Relaxed surfaces of BRu2Ir2 (P63/mmc)

Miller indices refer to the conventional cell with roughly a = 2.8 Å, c = 18.8 Å. A slab's termination, or an adsorbate's site, needn't be the most stable one. Unless it was free, the lattice is the bulk crystal's, which may come from another functional.

A (0001) slab (2 B, 4 Ir and 4 Ru atoms), relaxed in RPBE:
10
Lattice="2.7805 0 0 -1.3903 2.408 0 0 0 31.278" pbc="T T F"
Ir 0 1.605 7.242
Ru 0 0 9.411
B 0 1.605 10.854
Ru 0 0 12.296
Ir 0 1.605 14.505
Ir 1.39 0.803 16.773
Ru 0 0 18.982
B 1.39 0.803 20.424
Ru 0 0 21.867
Ir 1.39 0.803 24.036

A (0001) slab with N added as an adsorbate (8 B, 16 Ir, 1 N and 16 Ru atoms), relaxed in RPBE with the first 32 atoms held:
41
Lattice="5.5611 0 0 -2.7805 4.816 0 0 0 31.278" pbc="T T F"
Ir 0 1.605 5.992
Ir 2.781 1.605 5.992
Ir -1.39 4.013 5.992
Ir 1.39 4.013 5.992
Ru 0 0 8.161
Ru 2.781 0 8.161
Ru -1.39 2.408 8.161
Ru 1.39 2.408 8.161
B 0 1.605 9.604
B 2.781 1.605 9.604
B -1.39 4.013 9.604
B 1.39 4.013 9.604
Ru 0 0 11.046
Ru 2.781 0 11.046
Ru -1.39 2.408 11.046
Ru 1.39 2.408 11.046
Ir 0 1.605 13.255
Ir 2.781 1.605 13.255
Ir -1.39 4.013 13.255
Ir 1.39 4.013 13.255
Ir 1.39 0.803 15.523
Ir 4.171 0.803 15.523
Ir 0 3.211 15.523
Ir 2.781 3.211 15.523
Ru 0 0 17.732
Ru 2.781 0 17.732
Ru -1.39 2.408 17.732
Ru 1.39 2.408 17.732
B 1.39 0.803 19.174
B 4.171 0.803 19.174
B 0 3.211 19.174
B 2.781 3.211 19.174
Ru 0 0.007 20.628
Ru 2.781 0 20.586
Ru -1.384 2.405 20.628
Ru 1.384 2.405 20.628
Ir 2.781 3.211 22.762
Ir 1.339 0.832 22.88
Ir 4.222 0.832 22.88
Ir 0 3.152 22.88
N 2.781 0 23.919

A (0001) slab with N added as an adsorbate (8 B, 16 Ir, 1 N and 16 Ru atoms), relaxed in RPBE with the first 32 atoms held:
41
Lattice="5.5611 0 0 -2.7805 4.816 0 0 0 31.278" pbc="T T F"
Ir 0 1.605 5.992
Ir 2.781 1.605 5.992
Ir -1.39 4.013 5.992
Ir 1.39 4.013 5.992
Ru 0 0 8.161
Ru 2.781 0 8.161
Ru -1.39 2.408 8.161
Ru 1.39 2.408 8.161
B 0 1.605 9.604
B 2.781 1.605 9.604
B -1.39 4.013 9.604
B 1.39 4.013 9.604
Ru 0 0 11.046
Ru 2.781 0 11.046
Ru -1.39 2.408 11.046
Ru 1.39 2.408 11.046
Ir 0 1.605 13.255
Ir 2.781 1.605 13.255
Ir -1.39 4.013 13.255
Ir 1.39 4.013 13.255
Ir 1.39 0.803 15.523
Ir 4.171 0.803 15.523
Ir 0 3.211 15.523
Ir 2.781 3.211 15.523
Ru 0 0 17.732
Ru 2.781 0 17.732
Ru -1.39 2.408 17.732
Ru 1.39 2.408 17.732
B 1.39 0.803 19.174
B 4.171 0.803 19.174
B 0 3.211 19.174
B 2.781 3.211 19.174
Ru 2.781 0 20.631
Ru 1.396 2.411 20.612
Ru 4.165 2.411 20.612
Ru 2.781 4.81 20.612
Ir 2.781 3.211 22.794
Ir 1.496 0.742 22.879
Ir 4.065 0.742 22.879
Ir 0 3.333 22.879
N 0 1.605 23.754

A (0001) slab with O added as an adsorbate (8 B, 16 Ir, 1 O and 16 Ru atoms), relaxed in RPBE with the first 32 atoms held:
41
Lattice="5.5611 0 0 -2.7805 4.816 0 0 0 31.278" pbc="T T F"
Ir 0 1.605 5.992
Ir 2.781 1.605 5.992
Ir -1.39 4.013 5.992
Ir 1.39 4.013 5.992
Ru 0 0 8.161
Ru 2.781 0 8.161
Ru -1.39 2.408 8.161
Ru 1.39 2.408 8.161
B 0 1.605 9.604
B 2.781 1.605 9.604
B -1.39 4.013 9.604
B 1.39 4.013 9.604
Ru 0 0 11.046
Ru 2.781 0 11.046
Ru -1.39 2.408 11.046
Ru 1.39 2.408 11.046
Ir 0 1.605 13.255
Ir 2.781 1.605 13.255
Ir -1.39 4.013 13.255
Ir 1.39 4.013 13.255
Ir 1.39 0.803 15.523
Ir 4.171 0.803 15.523
Ir 0 3.211 15.523
Ir 2.781 3.211 15.523
Ru 0 0 17.732
Ru 2.781 0 17.732
Ru -1.39 2.408 17.732
Ru 1.39 2.408 17.732
B 1.39 0.803 19.174
B 4.171 0.803 19.174
B 0 3.211 19.174
B 2.781 3.211 19.174
Ru 2.788 0.004 20.617
Ru 5.554 0.004 20.617
Ru 1.39 2.408 20.613
Ru 4.171 2.4 20.617
Ir 4.171 0.803 22.81
Ir 1.39 0.92 22.863
Ir 0.102 3.152 22.863
Ir 2.679 3.152 22.863
O -1.39 4.013 23.968

A (0001) slab with O added as an adsorbate (8 B, 16 Ir, 1 O and 16 Ru atoms), relaxed in RPBE with the first 32 atoms held:
41
Lattice="5.5611 0 0 -2.7805 4.816 0 0 0 31.278" pbc="T T F"
Ir 0 1.605 5.992
Ir 2.781 1.605 5.992
Ir -1.39 4.013 5.992
Ir 1.39 4.013 5.992
Ru 0 0 8.161
Ru 2.781 0 8.161
Ru -1.39 2.408 8.161
Ru 1.39 2.408 8.161
B 0 1.605 9.604
B 2.781 1.605 9.604
B -1.39 4.013 9.604
B 1.39 4.013 9.604
Ru 0 0 11.046
Ru 2.781 0 11.046
Ru -1.39 2.408 11.046
Ru 1.39 2.408 11.046
Ir 0 1.605 13.255
Ir 2.781 1.605 13.255
Ir -1.39 4.013 13.255
Ir 1.39 4.013 13.255
Ir 1.39 0.803 15.523
Ir 4.171 0.803 15.523
Ir 0 3.211 15.523
Ir 2.781 3.211 15.523
Ru 0 0 17.732
Ru 2.781 0 17.732
Ru -1.39 2.408 17.732
Ru 1.39 2.408 17.732
B 1.39 0.803 19.174
B 4.171 0.803 19.174
B 0 3.211 19.174
B 2.781 3.211 19.174
Ru 0 0 20.613
Ru 2.781 0.016 20.61
Ru 1.404 2.4 20.61
Ru 4.157 2.4 20.61
Ir 0 3.211 22.76
Ir 1.463 0.845 22.87
Ir 4.098 0.845 22.87
Ir 2.781 3.127 22.87
O 0 0 24.041
